Relaxed structures: R-3m KTbS2(10-14) on P-3m1 MgCl2(0001)

4 cells of KTbS2(10-14) on 12 of MgCl2(0001), with [12-3-1] along [5-4-10]; the film is strained by +0.3% and −3.0% in the plane and +0.7% along its normal. The learned potential PET-MAD placed the film on the substrate, for up to three pairs of terminations. DFT then relaxed up to 6 Å on each side of the interface, with the rest of the substrate held and the rest of the film rigid, and the same atoms of each slab alone.

The interface (96 Cl, 28 K, 48 Mg, 56 S and 28 Tb atoms), relaxed in r2SCAN+rVV10:
256
Lattice="-1.8074 9.3914 0 -14.459 0 0 0 0 56" pbc="T T F"
Cl -12.655 1.04 7.221
Cl -9.04 1.04 7.221
Cl -5.426 1.04 7.221
Cl -1.811 1.04 7.221
Cl -14.463 4.17 7.221
Cl -10.848 4.17 7.221
Cl -7.233 4.17 7.221
Cl -3.618 4.17 7.221
Cl -12.655 7.301 7.221
Cl -9.04 7.301 7.221
Cl -5.426 7.301 7.221
Cl -1.811 7.301 7.221
Mg -12.658 3.126 8.599
Mg -9.043 3.126 8.599
Mg -5.429 3.126 8.599
Mg -1.814 3.126 8.599
Mg -14.466 6.256 8.599
Mg -10.851 6.256 8.599
Mg -7.236 6.256 8.599
Mg -3.621 6.256 8.599
Mg -12.658 9.387 8.599
Mg -9.043 9.387 8.599
Mg -5.429 9.387 8.599
Mg -1.814 9.387 8.599
Cl -14.464 2.082 9.964
Cl -10.849 2.082 9.964
Cl -7.234 2.082 9.964
Cl -3.62 2.082 9.964
Cl -12.656 5.213 9.964
Cl -9.042 5.213 9.964
Cl -5.427 5.213 9.964
Cl -1.812 5.213 9.964
Cl -14.464 8.343 9.964
Cl -10.849 8.343 9.964
Cl -7.234 8.343 9.964
Cl -3.62 8.343 9.964
Cl -12.652 1.044 13.057
Cl -9.037 1.044 13.057
Cl -5.422 1.044 13.057
Cl -1.807 1.044 13.057
Cl -14.459 4.174 13.057
Cl -10.844 4.174 13.057
Cl -7.229 4.174 13.057
Cl -3.615 4.174 13.057
Cl -12.652 7.304 13.057
Cl -9.037 7.304 13.057
Cl -5.422 7.304 13.057
Cl -1.807 7.304 13.057
Mg -10.844 0 14.423
Mg -7.23 0 14.423
Mg -3.615 0 14.423
Mg 0 0 14.423
Mg -12.652 3.131 14.423
Mg -9.037 3.131 14.423
Mg -5.422 3.131 14.423
Mg -1.807 3.131 14.423
Mg -14.459 6.261 14.423
Mg -10.844 6.261 14.423
Mg -7.229 6.261 14.423
Mg -3.615 6.261 14.423
Cl -14.459 2.087 15.789
Cl -10.844 2.087 15.789
Cl -7.229 2.087 15.789
Cl -3.615 2.087 15.789
Cl -12.652 5.218 15.789
Cl -9.037 5.218 15.789
Cl -5.422 5.218 15.789
Cl -1.807 5.218 15.789
Cl -14.459 8.348 15.789
Cl -10.844 8.348 15.789
Cl -7.229 8.348 15.789
Cl -3.615 8.348 15.789
Cl -12.652 1.044 18.902
Cl -9.037 1.044 18.902
Cl -5.422 1.044 18.902
Cl -1.807 1.044 18.902
Cl -14.459 4.174 18.902
Cl -10.844 4.174 18.902
Cl -7.229 4.174 18.902
Cl -3.615 4.174 18.902
Cl -12.652 7.304 18.902
Cl -9.037 7.304 18.902
Cl -5.422 7.304 18.902
Cl -1.807 7.304 18.902
Mg -10.844 0 20.268
Mg -7.23 0 20.268
Mg -3.615 0 20.268
Mg 0 0 20.268
Mg -12.652 3.131 20.268
Mg -9.037 3.131 20.268
Mg -5.422 3.131 20.268
Mg -1.807 3.131 20.268
Mg -14.459 6.261 20.268
Mg -10.844 6.261 20.268
Mg -7.229 6.261 20.268
Mg -3.615 6.261 20.268
Cl -14.459 2.087 21.634
Cl -10.844 2.087 21.634
Cl -7.229 2.087 21.634
Cl -3.615 2.087 21.634
Cl -12.652 5.218 21.634
Cl -9.037 5.218 21.634
Cl -5.422 5.218 21.634
Cl -1.807 5.218 21.634
Cl -14.459 8.348 21.634
Cl -10.844 8.348 21.634
Cl -7.229 8.348 21.634
Cl -3.615 8.348 21.634
Cl -3.635 4.178 24.636
Cl -1.801 1.043 24.652
Cl -12.619 1.064 24.74
Cl -5.439 1.052 24.665
Cl -14.425 4.181 24.706
Cl -7.258 4.201 24.68
Cl -9.075 7.316 24.743
Cl -5.429 7.329 24.654
Cl -1.8 7.308 24.668
Cl -9.073 1.041 24.761
Cl -10.861 4.203 24.787
Cl -12.64 7.316 24.791
Mg -3.62 0.02 26.023
Mg -0.005 0.004 26.026
Mg -1.82 3.131 26.004
Mg -5.423 3.153 26.032
Mg -7.228 6.29 26.041
Mg -3.622 6.265 26.009
Mg -7.222 0.028 26.091
Mg -12.671 3.138 26.135
Mg -9.024 3.147 26.093
Mg -14.486 6.262 26.095
Mg -10.856 0 26.178
Mg -10.851 6.276 26.183
Cl -14.5 2.068 27.437
Cl -7.193 2.132 27.41
Cl -3.614 2.095 27.388
Cl -1.849 5.182 27.373
Cl -5.428 5.263 27.396
Cl -3.623 8.345 27.416
Cl -7.204 8.38 27.421
Cl -10.847 2.112 27.512
Cl -12.7 5.232 27.539
Cl -9.001 5.229 27.493
Cl -14.526 8.353 27.453
Cl -10.805 8.365 27.541
K -4.666 7.008 30.623
K -15.963 9.359 30.618
S -8.017 1.442 30.743
S -4.846 3.784 30.693
K -7.825 4.649 30.673
S -1.682 6.162 30.737
S -12.981 8.493 30.714
K -10.989 2.304 30.771
S -2.664 0.807 31.039
S -13.966 3.157 31.042
S -10.795 5.496 31.042
S -7.638 7.839 31.048
Tb -5.381 1.185 31.092
Tb -2.22 3.548 31.09
Tb -13.508 5.886 31.074
Tb -10.355 8.232 31.069
S -5.319 1.095 33.731
S -2.163 3.445 33.73
S -13.454 5.792 33.724
S -10.293 8.138 33.724
Tb -2.6 0.699 33.805
K -8.284 1.928 33.837
Tb -13.902 3.055 33.81
K -5.124 4.286 33.812
Tb -10.738 5.404 33.808
K -1.958 6.637 33.825
Tb -7.576 7.744 33.809
K -13.258 8.972 33.821
S -14.381 0.372 33.986
S -11.222 2.717 33.995
S -8.058 5.06 33.989
S -4.895 7.411 33.986
S -2.626 0.736 36.595
S -13.922 3.084 36.595
S -10.759 5.432 36.595
S -7.596 7.78 36.595
Tb -14.399 0.372 36.781
K -5.588 1.548 36.781
Tb -11.236 2.72 36.781
K -2.425 3.896 36.781
Tb -8.073 5.068 36.781
K -13.721 6.244 36.781
Tb -4.91 7.416 36.781
K -10.558 8.591 36.781
S -11.711 0.011 36.967
S -8.548 2.359 36.967
S -5.385 4.707 36.967
S -2.222 7.055 36.967
S -14.418 0.372 39.559
S -11.255 2.72 39.559
S -8.092 5.068 39.559
S -4.929 7.416 39.559
Tb -11.732 0.008 39.745
K -2.921 1.184 39.745
Tb -8.569 2.356 39.745
K -14.217 3.532 39.745
Tb -5.406 4.704 39.745
K -11.054 5.88 39.745
Tb -2.243 7.052 39.745
K -7.891 8.227 39.745
S -5.881 1.995 39.931
S -2.719 4.343 39.931
S -14.015 6.691 39.931
S -10.852 9.039 39.931
S -11.751 0.009 42.523
S -8.588 2.356 42.523
S -5.425 4.704 42.523
S -2.263 7.052 42.523
K -0.254 0.82 42.709
Tb -5.903 1.992 42.709
K -11.55 3.168 42.709
Tb -2.74 4.34 42.709
K -8.387 5.516 42.709
Tb -14.036 6.688 42.709
K -5.225 7.864 42.709
Tb -10.873 9.036 42.709
S -3.215 1.631 42.895
S -14.511 3.979 42.895
S -11.348 6.327 42.895
S -8.185 8.675 42.895
S -5.91 1.994 45.487
S -2.747 4.342 45.487
S -14.043 6.689 45.487
S -10.88 9.037 45.487
K -12.01 0.438 45.677
S -0.52 1.274 45.748
Tb -3.235 1.658 45.673
K -8.847 2.786 45.677
S -11.816 3.622 45.748
Tb -14.531 4.006 45.673
K -5.684 5.134 45.677
S -8.653 5.97 45.748
Tb -11.368 6.354 45.673
K -2.521 7.481 45.677
S -5.49 8.318 45.748
Tb -8.205 8.701 45.673
Tb -0.465 1.181 48.398
S -3.175 1.57 48.423
Tb -11.761 3.529 48.398
S -14.471 3.918 48.423
Tb -8.598 5.877 48.398
S -11.308 6.266 48.423
Tb -5.435 8.224 48.398
S -8.145 8.614 48.423
K -9.322 0.086 48.772
S -12.306 0.942 48.794
K -6.159 2.434 48.772
S -9.143 3.29 48.794
K -2.996 4.782 48.772
S -5.98 5.637 48.794
K -14.292 7.129 48.772
S -2.817 7.985 48.794

The strained slab of R-3m KTbS2(10-14) alone (28 K, 56 S and 28 Tb atoms), relaxed in r2SCAN+rVV10:
112
Lattice="-1.8074 9.3914 0 -14.459 0 0 0 0 32" pbc="T T F"
S -8.014 1.454 6.945
K -10.991 2.313 6.947
S -4.851 3.802 6.946
K -7.83 4.659 6.936
S -1.688 6.151 6.945
K -4.667 7.006 6.946
S -12.984 8.499 6.947
K -15.963 9.356 6.936
S -2.673 0.815 7.305
Tb -5.389 1.203 7.344
S -13.969 3.163 7.306
Tb -2.227 3.551 7.343
S -10.807 5.511 7.306
Tb -13.523 5.899 7.343
S -7.643 7.858 7.306
Tb -10.36 8.247 7.343
S -5.337 1.115 9.987
S -2.174 3.463 9.987
S -13.47 5.811 9.987
S -10.307 8.159 9.987
Tb -2.617 0.722 10.071
K -8.3 1.951 10.074
Tb -13.914 3.069 10.071
K -5.137 4.298 10.075
Tb -10.75 5.417 10.071
K -1.973 6.649 10.074
Tb -7.587 7.764 10.07
K -13.271 8.991 10.076
S -14.397 0.386 10.248
S -11.234 2.733 10.248
S -8.071 5.081 10.248
S -4.908 7.429 10.248
S -2.641 0.755 12.854
S -13.937 3.103 12.854
S -10.774 5.451 12.854
S -7.612 7.799 12.854
Tb -14.414 0.391 13.04
K -5.603 1.567 13.04
Tb -11.252 2.739 13.04
K -2.44 3.915 13.04
Tb -8.089 5.087 13.04
K -13.736 6.262 13.04
Tb -4.926 7.435 13.04
K -10.574 8.61 13.04
S -11.727 0.03 13.226
S -8.564 2.378 13.226
S -5.401 4.726 13.226
S -2.238 7.074 13.226
S -14.434 0.391 15.818
S -11.271 2.739 15.818
S -8.108 5.087 15.818
S -4.945 7.435 15.818
Tb -11.748 0.027 16.004
K -2.937 1.203 16.004
Tb -8.585 2.375 16.004
K -14.233 3.551 16.004
Tb -5.422 4.723 16.004
K -11.07 5.898 16.004
Tb -2.259 7.071 16.004
K -7.907 8.246 16.004
S -5.897 2.014 16.19
S -2.734 4.362 16.19
S -14.03 6.71 16.19
S -10.867 9.058 16.19
S -11.767 0.027 18.782
S -8.604 2.375 18.782
S -5.441 4.723 18.782
S -2.278 7.071 18.782
K -0.27 0.839 18.968
Tb -5.918 2.011 18.968
K -11.566 3.187 18.968
Tb -2.755 4.359 18.968
K -8.403 5.534 18.968
Tb -14.051 6.707 18.968
K -5.24 7.882 18.968
Tb -10.889 9.055 18.968
S -3.23 1.65 19.154
S -14.527 3.998 19.154
S -11.364 6.346 19.154
S -8.201 8.694 19.154
S -5.925 2.013 21.746
S -2.762 4.361 21.746
S -14.058 6.708 21.746
S -10.896 9.056 21.746
K -12.026 0.457 21.936
Tb -3.251 1.677 21.932
K -8.863 2.804 21.936
Tb -14.547 4.025 21.932
K -5.7 5.152 21.936
Tb -11.384 6.372 21.932
K -2.537 7.5 21.936
Tb -8.221 8.72 21.932
S -0.536 1.293 22.007
S -11.832 3.641 22.007
S -8.669 5.989 22.007
S -5.506 8.337 22.007
Tb -0.481 1.2 24.657
S -3.191 1.589 24.682
Tb -11.777 3.547 24.657
S -14.487 3.937 24.682
Tb -8.614 5.895 24.657
S -11.324 6.285 24.682
Tb -5.451 8.243 24.657
S -8.161 8.633 24.682
K -9.338 0.105 25.03
K -6.175 2.453 25.03
K -3.012 4.8 25.03
K -14.308 7.148 25.03
S -12.322 0.961 25.053
S -9.159 3.308 25.053
S -5.996 5.656 25.053
S -2.833 8.004 25.053
